Relaxed structures from a DFT study of an O vacancy near the interface of amorphous HfO2 on amorphous InGaZn4O7

They can include metastable forms and reference structures, such as a clean host or a free molecule. Learned potentials proposed many of the starting structures, and made any amorphous part.

A reaction's end (Ga11H2Hf40In11O156Zn44), relaxed in r2SCAN:
264
Lattice="11 0 0 0 11 0 0 0 26.5684" pbc="T T T"
O 4.513 8.631 0.108
O 3.033 6.465 0.638
O 10.982 7.148 0.577
In 1.431 2.57 0.841
H 9.972 9.551 0.771
O 6.92 9.095 0.943
Zn 0.037 10.816 1.012
Zn 7.368 7.178 1.099
O 1.882 9.993 1.186
O 6.239 5.598 1.273
Zn 2.912 8.384 1.358
O 5.206 0.059 1.524
Zn 5.669 1.971 1.493
O 1.359 4.538 1.481
In 7.824 10.793 1.801
O 10.784 1.691 1.944
Zn 4.422 5.813 1.978
Zn 3.294 0.071 2.068
Zn 10.244 7.811 2.254
O 7.518 1.819 2.383
Zn 5.548 9.128 2.433
O 2.555 1.844 2.477
O 5.103 3.56 2.473
O 8.895 4.235 2.631
Ga 9.22 2.452 2.745
Zn 6.892 4.333 2.655
H 9.368 10.892 2.744
O 8.431 7.309 2.777
O 4.263 7.783 2.762
Zn 1.432 5.172 3.26
Zn 0.879 1.835 3.69
O 3.373 5.48 3.686
O 0.074 6.45 3.704
O 6.897 9.944 3.654
In 3.608 3.229 3.796
O 10.306 9.042 3.924
O 3.873 10.556 3.928
In 8.968 5.72 4.141
Zn 5.637 0.213 4.402
Zn 8.171 8.679 4.407
O 9.885 1.928 4.461
O 1.619 3.514 4.462
Ga 3.691 7.16 4.462
Zn 9.949 10.917 4.465
O 7.01 4.872 4.587
O 2.186 8.322 4.581
Ga 0.418 7.873 4.843
O 4.957 2.071 4.988
O 1.19 0.297 5.051
Ga 2.654 10.049 5.147
Zn 6.309 3.361 5.469
O 8.201 7.199 5.665
O 5.013 7.411 5.69
O 9.936 4.947 5.888
Zn 0.919 4.642 5.964
O 8.857 10.44 6.023
Zn 9.477 3.045 6.079
Zn 6.461 6.14 6.085
O 5.939 10.872 6.386
O 2.164 6.004 6.47
Ga 1.097 1.32 6.612
O 0.019 7.923 6.619
O 7.687 2.424 6.714
Zn 4.596 1.318 6.755
Zn 5.3 9.005 6.756
O 3.294 9.597 6.843
Ga 7.634 0.506 6.897
O 0.339 2.942 6.944
O 5.292 4.508 6.867
In 9.396 6.566 7.334
Zn 10.097 9.578 7.298
O 2.776 1.186 7.386
Zn 3.634 5.26 7.473
O 0.113 0.221 7.723
Zn 1.832 7.513 7.699
O 7.57 5.526 7.972
O 6.305 8.345 8.339
In 6.535 3.653 8.412
Ga 2.63 10.455 8.438
O 5.19 2.02 8.486
O 7.688 0.265 8.712
Zn 0.605 3.881 8.714
O 10.66 5.583 8.734
O 9.354 8.407 8.732
O 2.561 4.124 8.926
O 3.492 6.87 8.878
O 1.495 9.034 8.879
Zn 3.275 2.339 9.206
Ga 0.223 0.918 9.434
Zn 4.595 8.36 9.451
Zn 5.734 0.541 9.585
In 6.697 6.459 9.614
O 4.18 10.258 9.569
O 2.023 0.755 9.825
O 10.646 2.584 9.814
In 7.672 9.345 9.79
O 5.338 4.87 10.036
In 10.913 8.938 10.28
Zn 8.275 1.347 10.403
O 7.361 3.105 10.391
O 10.086 10.876 10.382
In 3.29 5.485 10.462
Ga 10.262 5.912 10.473
O 8.408 6.112 10.876
O 6.031 8.001 10.856
O 4.061 2.089 11.034
O 0.51 7.119 11.079
O 6.89 10.995 11.069
Zn 5.574 3.327 11.362
O 8.917 8.866 11.489
In 3.329 10.98 11.514
Zn 8.403 4.253 11.625
O 10.408 4.545 11.721
Zn 10.766 2.62 11.773
O 1.588 9.8 11.93
O 2.279 4.591 12.092
O 3.707 6.882 12.108
Zn 2.058 7.956 12.156
Zn 9.411 10.619 12.242
O 9.078 1.592 12.286
Zn 2.746 2.663 12.4
Zn 8.299 7.381 12.541
Ga 5.16 7.947 12.581
O 4.714 9.742 12.579
Zn 6.385 10.781 12.925
O 1.02 1.829 12.976
Zn 0.571 5.448 13.057
O 5.15 4.009 13.158
O 6.548 7.022 13.415
O 3.723 0.945 13.456
O 8.187 4.103 13.557
Zn 3.493 5.13 13.611
Zn 1.059 10.868 13.682
O 6.55 1.613 13.775
O 1.401 7.119 13.773
Ga 8.281 2.271 13.86
O 9.559 6.667 13.868
O 10.221 9.974 13.868
Zn 6.489 5.08 13.976
Zn 10.759 8.125 14.313
O 7.178 9.591 14.268
O 2.966 3.213 14.395
O 10.951 4.277 14.631
Zn 4.092 10.271 14.593
Hf 4.817 2.238 14.672
O 4.533 8.214 14.716
O 2.201 9.734 14.883
Hf 1.153 2.701 14.989
O 9.337 1.53 15.174
Hf 9.3 5.263 15.332
O 3.131 5.764 15.44
Hf 2.594 7.72 15.412
Hf 8.756 10.331 15.359
Hf 6.525 7.844 15.517
O 0.997 0.865 15.605
O 7.285 5.893 15.603
O 4.781 0.693 16.019
O 5.133 3.772 16.032
O 0.662 7.956 16.148
O 8.485 8.348 16.102
O 8.231 3.761 16.231
O 7.551 0.474 16.527
O 10.259 10.009 16.615
O 1.87 3.313 16.813
Hf 1.327 10.28 16.857
O 5.412 6.57 17.011
O 5.894 9.108 16.997
Hf 3.425 4.632 17.117
O 9.845 6.03 17.113
Hf 8.765 2.062 17.219
O 2.919 8.765 17.19
Hf 6.636 4.717 17.373
Hf 10.111 8.04 17.447
Hf 5.87 0.074 17.658
O 1.981 0.684 18.085
O 10.294 3.514 18.057
Hf 4.499 7.927 18.182
O 10.196 1.034 18.291
O 7.283 2.865 18.33
O 3.017 6.222 18.323
Hf 0.95 2.295 18.52
O 4.927 4.263 18.499
O 0.343 9.394 18.64
O 7.725 5.813 18.742
O 8.774 8.664 18.908
O 7.541 0.289 18.992
O 4.76 9.877 18.967
O 5.122 1.484 19.203
O 2.361 3.787 19.227
Hf 9.611 5.101 19.175
O 0.339 6.839 19.319
Hf 9.406 10.599 19.562
O 5.678 7.42 19.818
Hf 4.234 3.217 20.088
Hf 1.894 5.663 20.083
Hf 7.258 1.983 20.306
Hf 7.704 7.672 20.281
O 8.7 3.632 20.373
Hf 1.11 8.759 20.354
O 0.68 1.979 20.524
O 2.802 7.566 20.627
O 2.44 10.294 20.601
Hf 4.398 10.959 20.565
O 10.996 4.667 20.729
O 9.031 1.115 20.839
O 9.034 6.398 20.929
O 5.948 3.402 21.103
O 10.932 10.332 21.053
O 3.386 1.654 21.211
O 3.632 4.997 21.19
O 8.406 9.516 21.286
O 6.21 0.521 21.426
Hf 10.06 2.731 21.569
Hf 4.744 7.365 21.653
Hf 1.633 0.706 21.873
O 4.771 9.435 21.891
O 0.041 7.974 22.052
O 6.762 7.985 22.148
O 1.47 5.926 22.311
Hf 10.283 5.891 22.448
O 5.823 5.873 22.607
O 7.925 2.532 22.664
Hf 6.67 10.04 22.695
Hf 9.96 9.866 22.849
O 10.874 1.142 22.945
O 1.8 3.216 22.94
Hf 6.601 4.052 22.966
Hf 3.003 4.655 23.132
O 1.658 9.73 23.079
O 10.375 3.941 23.196
O 8.348 5.475 23.45
O 3.656 7.309 23.373
Hf 1.638 7.715 23.445
O 4.679 3.472 23.613
O 8.352 10.87 23.571
O 8.942 8.203 23.712
O 2.366 0.977 23.849
Hf 7.167 7.075 24.057
O 5.812 0.609 24.254
Hf 0.6 2.451 24.485
O 0.045 6.69 24.473
O 6.183 8.921 24.501
Hf 7.826 1.506 24.665
Hf 4.092 1.892 24.845
O 2.534 5.664 24.847
O 10.788 9.679 24.788
Zn 9.21 4.139 24.886
O 7.239 3.57 24.964
O 9.61 2.119 25.107
Hf 1.892 10.414 25.131
O 5.669 6.117 25.205
O 2.183 8.361 25.308
Hf 3.991 7.153 25.474
O 2.438 2.906 25.598
Hf 9.935 8.022 25.552
O 0.066 4.119 25.75
O 3.754 0.033 25.765
O 8.221 7.061 25.901
Hf 5.68 10.223 26.047
O 0.819 0.898 26.064
Zn 5.997 4.431 26.248
O 5.126 2.663 26.345
O 7.398 0.431 26.355
Hf 1.167 5.672 26.402

A reaction's end (Ga11H2Hf40In11O156Zn44), relaxed in HSE06:
264
Lattice="11 0 0 0 11 0 0 0 26.5684" pbc="T T T"
O 4.547 8.601 0.011
Zn 10.043 0.83 0.456
O 10.961 7.262 0.537
O 3.01 6.522 0.602
In 1.468 2.678 0.88
O 6.934 9.109 0.91
O 2.054 9.97 1.043
Zn 7.349 7.179 1.067
O 6.181 5.623 1.253
Zn 5.8 1.889 1.412
Zn 3.057 8.4 1.356
O 5.143 0.018 1.521
O 1.385 4.649 1.465
In 8.128 10.708 1.748
Zn 4.394 5.899 1.948
O 10.69 2.096 1.952
Zn 3.277 0.113 2.107
Zn 10.246 7.77 2.269
O 5.103 3.473 2.424
Zn 5.634 9.244 2.441
O 7.506 1.688 2.511
O 2.5 1.868 2.503
O 8.741 4.291 2.707
Zn 6.764 4.411 2.71
Ga 9.103 2.529 2.837
O 8.429 7.329 2.766
O 4.352 7.858 2.769
Zn 1.457 5.253 3.259
O 7.046 10.034 3.602
Zn 0.817 1.953 3.667
O 3.405 5.55 3.663
O 0.072 6.523 3.71
In 3.62 3.245 3.763
O 10.295 9.149 3.902
O 3.921 10.63 3.962
In 8.9 5.771 4.174
Zn 5.735 0.315 4.327
O 1.641 3.594 4.437
Ga 3.732 7.232 4.44
Zn 8.213 8.734 4.427
O 9.872 1.909 4.485
O 6.93 4.952 4.63
O 2.205 8.385 4.582
Zn 10.1 10.952 4.635
Ga 0.421 7.962 4.825
O 4.95 2.141 5.001
O 1.211 0.353 5.069
Ga 2.695 10.108 5.16
Zn 6.286 3.422 5.531
O 8.205 7.244 5.679
O 5.013 7.474 5.7
O 9.914 4.972 5.869
Zn 0.905 4.679 5.954
Zn 9.483 3.067 6.117
Zn 6.434 6.195 6.139
O 8.88 10.468 6.077
O 5.976 10.918 6.334
O 2.146 6.014 6.51
Ga 1.128 1.361 6.641
O 0.004 7.957 6.593
Zn 4.61 1.329 6.744
O 7.695 2.456 6.74
Zn 5.319 9.067 6.767
Ga 7.642 0.538 6.917
O 0.354 2.979 6.94
O 5.289 4.548 6.938
O 3.32 9.665 6.854
In 9.395 6.59 7.334
Zn 10.114 9.597 7.347
O 2.795 1.22 7.408
Zn 3.611 5.277 7.521
O 0.128 0.261 7.73
Zn 1.812 7.511 7.724
O 7.571 5.556 7.993
In 6.528 3.676 8.449
O 6.299 8.37 8.356
O 5.209 2.029 8.487
Ga 2.635 10.47 8.456
O 7.679 0.265 8.725
Zn 0.611 3.9 8.735
O 10.647 5.597 8.727
O 9.352 8.412 8.744
O 3.479 6.878 8.916
O 1.469 9.062 8.857
O 2.566 4.134 8.974
Zn 3.293 2.346 9.216
Ga 0.239 0.923 9.452
Zn 4.599 8.359 9.479
Zn 5.727 0.545 9.596
In 6.705 6.47 9.635
O 4.174 10.259 9.591
O 2.034 0.754 9.834
O 10.67 2.585 9.824
In 7.668 9.354 9.801
O 5.355 4.885 10.071
In 10.906 8.95 10.277
Zn 8.264 1.34 10.427
O 7.357 3.105 10.398
O 10.104 10.881 10.395
In 3.312 5.491 10.496
Ga 10.259 5.929 10.467
O 8.413 6.111 10.874
O 6.052 8.005 10.866
O 4.066 2.077 11.044
O 0.498 7.142 11.054
O 6.891 10.992 11.078
Zn 5.568 3.317 11.382
O 8.92 8.877 11.481
In 3.336 10.975 11.531
Zn 8.423 4.251 11.613
O 10.422 4.551 11.698
Zn 10.759 2.616 11.787
O 1.599 9.812 11.936
O 2.307 4.592 12.118
O 3.705 6.93 12.064
Zn 2.039 7.956 12.148
O 9.077 1.58 12.302
Zn 9.429 10.607 12.267
Zn 2.744 2.652 12.418
Zn 8.304 7.39 12.53
Ga 5.155 7.953 12.595
O 4.726 9.75 12.593
Zn 6.395 10.779 12.944
O 1.017 1.824 12.984
Zn 0.569 5.421 13.068
O 5.137 3.995 13.184
O 6.556 7.028 13.405
O 3.725 0.945 13.457
O 8.174 4.077 13.535
Zn 3.469 5.068 13.675
Zn 1.057 10.85 13.698
O 6.543 1.608 13.792
O 9.56 6.639 13.841
O 1.404 7.097 13.76
Ga 8.273 2.25 13.874
Zn 6.489 5.086 13.942
O 10.217 9.947 13.904
Zn 10.75 8.085 14.333
O 7.203 9.59 14.291
O 2.946 3.179 14.426
O 10.934 4.232 14.615
Zn 4.084 10.261 14.598
Hf 4.808 2.23 14.688
O 4.542 8.181 14.693
O 2.204 9.711 14.882
Hf 1.129 2.659 15.01
O 9.329 1.518 15.19
Hf 9.267 5.224 15.287
Hf 2.602 7.7 15.386
Hf 8.782 10.279 15.421
O 3.103 5.74 15.481
Hf 6.55 7.836 15.512
O 0.972 0.817 15.602
O 7.26 5.87 15.581
O 4.78 0.676 16.015
O 5.088 3.752 16.066
O 0.67 7.927 16.134
O 8.504 8.308 16.105
O 8.185 3.735 16.207
O 7.567 0.442 16.561
O 10.265 9.951 16.716
O 1.837 3.279 16.831
Hf 1.327 10.225 16.868
O 9.796 5.973 17.045
O 5.422 6.567 17.008
O 5.898 9.1 16.991
O 2.949 8.738 17.146
Hf 8.761 2.065 17.212
Hf 3.385 4.607 17.16
Hf 6.613 4.712 17.36
Hf 10.182 7.932 17.502
Hf 5.857 0.059 17.655
O 1.939 0.661 18.073
O 10.268 3.469 18.05
Hf 4.512 7.929 18.156
O 10.162 1.01 18.316
O 7.272 2.857 18.321
O 3.006 6.223 18.361
Hf 0.919 2.257 18.543
O 4.911 4.268 18.516
O 7.718 5.814 18.723
O 0.5 9.215 18.651
O 8.806 8.63 18.914
O 7.474 0.273 19.016
O 4.751 9.876 18.968
O 0.196 6.581 19.146
O 5.091 1.496 19.21
O 2.341 3.786 19.22
Hf 9.598 5.073 19.156
Hf 9.327 10.586 19.555
O 5.657 7.407 19.809
Hf 4.214 3.234 20.11
Hf 1.835 5.668 20.064
Hf 7.234 1.999 20.29
Hf 7.698 7.636 20.254
O 8.672 3.612 20.4
Hf 1.187 8.929 20.479
O 0.68 1.983 20.559
O 2.454 10.455 20.561
Hf 4.424 10.992 20.57
O 2.73 7.562 20.68
O 8.978 1.117 20.837
O 10.951 4.628 20.777
O 8.99 6.352 20.916
O 10.838 10.386 20.984
O 5.939 3.414 21.11
O 3.581 4.967 21.199
O 3.441 1.681 21.308
O 8.383 9.515 21.283
O 6.217 0.53 21.434
Hf 10.031 2.7 21.581
Hf 4.74 7.374 21.64
O 4.769 9.434 21.878
Hf 1.656 0.769 21.967
O 10.976 7.886 21.973
O 6.751 7.975 22.119
O 1.44 5.878 22.322
Hf 10.252 5.853 22.421
O 5.817 5.881 22.582
O 7.893 2.52 22.708
O 1.487 9.651 22.717
Hf 6.694 10.026 22.672
Hf 10 9.86 22.811
O 10.833 1.135 22.968
O 1.819 3.088 22.97
Hf 6.583 4.066 22.962
Hf 2.953 4.618 23.127
O 10.35 3.861 23.257
O 3.62 7.265 23.333
O 8.333 5.457 23.421
Hf 1.613 7.741 23.354
O 4.666 3.494 23.62
O 8.957 8.171 23.646
O 8.373 10.845 23.6
O 2.239 0.826 23.999
Hf 7.149 7.063 24.023
O 5.802 0.601 24.209
O 0.064 6.653 24.434
Hf 0.581 2.407 24.523
O 6.237 8.928 24.476
Hf 7.734 1.507 24.625
Hf 4.041 1.883 24.824
O 10.863 9.649 24.796
Zn 9.196 4.134 24.922
O 2.539 5.612 24.862
O 7.262 3.578 24.978
O 5.657 6.102 25.16
O 2.196 8.374 25.198
O 9.561 1.971 25.326
Hf 3.973 7.136 25.412
Hf 9.916 7.963 25.442
O 2.418 2.902 25.591
H 8.696 9.758 25.553
Hf 1.882 10.378 25.587
O 3.792 0.071 25.794
O 0.048 4.121 25.771
O 8.228 6.977 25.863
H 8.292 9.326 26.031
Hf 5.678 10.239 26.056
O 0.786 1.007 26.2
Zn 5.954 4.419 26.236
O 5.096 2.649 26.306
O 7.234 0.587 26.382
Hf 1.146 5.724 26.366

A reaction's end (Ga11H2Hf40In11O156Zn44), relaxed in HSE06:
264
Lattice="11 0 0 0 11 0 0 0 26.5684" pbc="T T T"
Zn 10.052 0.91 0.274
O 3.108 6.435 0.542
O 0.077 6.97 0.534
In 1.544 2.597 0.86
H 9.552 8.852 0.852
O 6.864 9.089 0.93
O 2.044 9.964 0.96
Zn 7.349 7.188 1.086
O 6.19 5.615 1.249
Zn 2.967 8.347 1.249
O 5.208 0.068 1.503
Zn 5.685 1.977 1.481
O 1.52 4.55 1.458
H 9.62 10.873 1.517
In 7.81 10.764 1.729
O 10.706 2.081 1.9
Zn 3.27 0.045 2.028
Zn 4.38 5.834 1.953
Zn 10.095 7.865 2.116
O 7.545 1.749 2.386
Zn 5.538 9.197 2.442
O 2.535 1.815 2.511
O 5.076 3.543 2.484
O 8.759 4.313 2.696
Zn 6.783 4.455 2.715
O 4.257 7.829 2.725
Ga 9.145 2.563 2.785
O 8.334 7.31 2.833
Zn 1.379 5.269 3.204
Zn 0.812 1.921 3.63
O 0.01 6.558 3.642
O 6.975 10.04 3.611
O 3.34 5.543 3.672
In 3.56 3.267 3.781
O 10.205 9.197 3.904
O 3.893 10.561 3.911
In 8.907 5.785 4.176
Zn 5.646 0.275 4.378
O 9.846 1.911 4.447
O 1.574 3.589 4.405
Ga 3.669 7.231 4.415
Zn 8.168 8.711 4.405
O 6.94 4.928 4.639
O 2.143 8.382 4.584
Zn 10.066 10.971 4.667
Ga 0.343 7.986 4.764
O 4.901 2.131 5.002
O 1.197 0.365 5.059
Ga 2.659 10.097 5.135
Zn 6.246 3.414 5.524
O 8.158 7.247 5.707
O 4.973 7.484 5.659
Zn 0.886 4.676 5.933
O 9.901 4.976 5.869
Zn 9.457 3.069 6.089
Zn 6.401 6.202 6.102
O 8.851 10.492 6.101
O 5.942 10.917 6.357
O 2.124 5.996 6.52
Ga 1.113 1.365 6.636
O 10.964 7.955 6.554
O 7.67 2.46 6.732
Zn 4.583 1.337 6.762
Zn 5.286 9.051 6.768
O 3.301 9.689 6.834
Ga 7.61 0.55 6.932
O 0.324 2.975 6.929
O 5.277 4.564 6.93
In 9.371 6.589 7.335
Zn 10.093 9.591 7.337
O 2.771 1.236 7.419
Zn 3.596 5.278 7.527
O 0.128 0.249 7.725
Zn 1.764 7.499 7.7
O 7.572 5.54 8.024
In 6.519 3.682 8.444
O 6.28 8.367 8.356
Ga 2.613 10.463 8.448
O 5.197 2.039 8.493
O 7.655 0.273 8.737
Zn 0.594 3.904 8.718
O 10.639 5.609 8.733
O 9.338 8.411 8.745
O 1.452 9.045 8.842
O 3.458 6.876 8.923
O 2.549 4.128 8.974
Zn 3.271 2.342 9.225
Ga 0.227 0.918 9.445
Zn 4.585 8.352 9.474
Zn 5.707 0.544 9.597
O 4.158 10.253 9.582
In 6.701 6.46 9.65
O 2.019 0.738 9.838
O 10.672 2.584 9.821
In 7.652 9.351 9.799
O 5.336 4.882 10.068
In 10.894 8.936 10.27
Zn 8.238 1.347 10.434
O 7.35 3.115 10.407
O 10.097 10.868 10.383
In 3.295 5.486 10.493
Ga 10.251 5.923 10.477
O 8.407 6.109 10.899
O 6.033 7.994 10.869
O 4.059 2.066 11.045
O 0.487 7.14 11.072
O 6.872 10.988 11.08
Zn 5.561 3.319 11.376
O 8.9 8.869 11.482
In 3.331 10.965 11.531
Zn 8.416 4.25 11.637
O 10.418 4.549 11.711
Zn 10.768 2.616 11.781
O 1.601 9.804 11.944
O 2.296 4.584 12.116
O 3.701 6.897 12.103
Zn 2.039 7.95 12.162
Zn 9.423 10.606 12.245
O 9.079 1.584 12.294
Zn 2.753 2.65 12.425
Zn 8.302 7.386 12.557
Ga 5.155 7.938 12.598
O 4.712 9.729 12.596
Zn 6.379 10.768 12.941
O 1.021 1.825 12.991
Zn 0.567 5.428 13.077
O 5.152 3.991 13.178
O 6.544 7.013 13.428
O 3.737 0.934 13.461
O 8.192 4.08 13.566
Zn 3.494 5.093 13.64
Zn 1.057 10.85 13.7
O 6.557 1.599 13.791
O 1.399 7.105 13.779
Ga 8.285 2.253 13.873
O 9.56 6.649 13.879
O 10.214 9.957 13.877
Zn 6.5 5.066 13.98
Zn 10.758 8.106 14.335
O 7.189 9.578 14.282
O 2.97 3.183 14.427
O 10.95 4.252 14.642
Zn 4.086 10.255 14.612
Hf 4.826 2.217 14.687
O 4.535 8.193 14.728
O 2.201 9.713 14.899
Hf 1.15 2.675 15.006
O 9.332 1.512 15.188
Hf 9.297 5.241 15.341
Hf 2.594 7.697 15.415
Hf 8.762 10.306 15.383
O 3.125 5.742 15.455
Hf 6.53 7.826 15.53
O 1.001 0.84 15.619
O 7.29 5.873 15.611
O 4.794 0.674 16.028
O 5.138 3.755 16.041
O 8.493 8.325 16.108
O 8.233 3.744 16.247
O 0.669 7.931 16.157
O 7.56 0.451 16.547
O 10.275 9.972 16.623
O 1.859 3.277 16.828
Hf 1.33 10.251 16.869
O 5.428 6.558 17.016
O 5.897 9.089 17.013
Hf 3.418 4.593 17.12
O 9.847 6.004 17.119
Hf 8.773 2.041 17.232
O 2.919 8.736 17.189
Hf 6.635 4.698 17.377
Hf 10.123 8.009 17.46
Hf 5.875 0.05 17.674
O 1.978 0.643 18.114
O 10.297 3.476 18.072
Hf 4.502 7.912 18.18
O 10.193 1 18.305
O 7.285 2.843 18.332
O 3.024 6.188 18.313
Hf 0.945 2.253 18.543
O 4.925 4.233 18.494
O 0.355 9.363 18.659
O 7.733 5.796 18.751
O 8.788 8.646 18.903
O 7.54 0.264 19.004
O 4.725 9.869 18.966
O 5.123 1.456 19.212
O 2.366 3.752 19.219
Hf 9.615 5.07 19.187
O 0.342 6.792 19.305
Hf 9.406 10.57 19.604
O 5.693 7.414 19.801
Hf 4.234 3.181 20.079
Hf 1.903 5.643 20.063
Hf 7.259 1.964 20.298
Hf 7.724 7.626 20.254
O 8.697 3.615 20.386
Hf 1.111 8.743 20.374
O 0.683 1.938 20.55
O 2.812 7.54 20.596
Hf 4.407 10.94 20.587
O 10.996 4.624 20.744
O 9.028 1.11 20.837
O 2.456 10.234 20.767
O 9.068 6.373 20.907
O 5.952 3.382 21.093
O 10.924 10.305 21.096
O 3.389 1.622 21.227
O 3.631 4.946 21.161
O 8.409 9.483 21.27
O 6.224 0.502 21.42
Hf 10.061 2.704 21.575
Hf 4.762 7.359 21.631
Hf 1.622 0.696 21.95
O 4.854 9.407 21.86
O 0.063 7.911 22.027
O 6.81 7.91 22.123
O 1.502 5.884 22.276
Hf 10.305 5.861 22.437
O 5.766 5.849 22.587
Hf 6.771 9.975 22.613
O 7.921 2.517 22.668
O 1.813 3.144 22.909
Hf 6.602 4.069 22.936
O 10.852 1.164 22.985
Hf 10.072 9.823 22.98
Hf 3.019 4.594 23.081
O 10.363 3.89 23.236
O 1.353 9.719 23.233
O 3.672 7.428 23.339
O 8.344 5.469 23.384
Hf 1.642 7.667 23.451
O 8.396 10.861 23.542
O 4.699 3.449 23.59
O 9.007 8.198 23.757
O 2.317 0.922 23.938
Hf 7.219 7.07 24.062
O 5.82 0.645 24.231
O 0.073 6.645 24.422
O 6.273 8.938 24.446
Hf 0.639 2.465 24.478
Hf 7.749 1.486 24.565
O 2.575 5.688 24.728
Hf 4.078 1.876 24.831
O 7.279 3.572 24.942
Zn 9.207 4.135 24.914
O 10.667 9.748 25.094
O 5.707 6.103 25.155
O 9.567 1.989 25.285
O 2.154 8.303 25.308
Hf 4.033 7.144 25.391
Hf 1.836 10.362 25.403
O 2.466 2.999 25.556
O 3.79 0.051 25.746
O 0.048 4.077 25.747
Hf 9.954 7.939 25.653
O 8.236 6.95 25.896
Hf 5.686 10.222 25.999
O 0.853 1.044 26.119
Zn 6.003 4.427 26.225
O 7.38 0.442 26.297
O 5.126 2.665 26.328
Hf 1.251 5.596 26.33
O 4.551 8.618 26.554
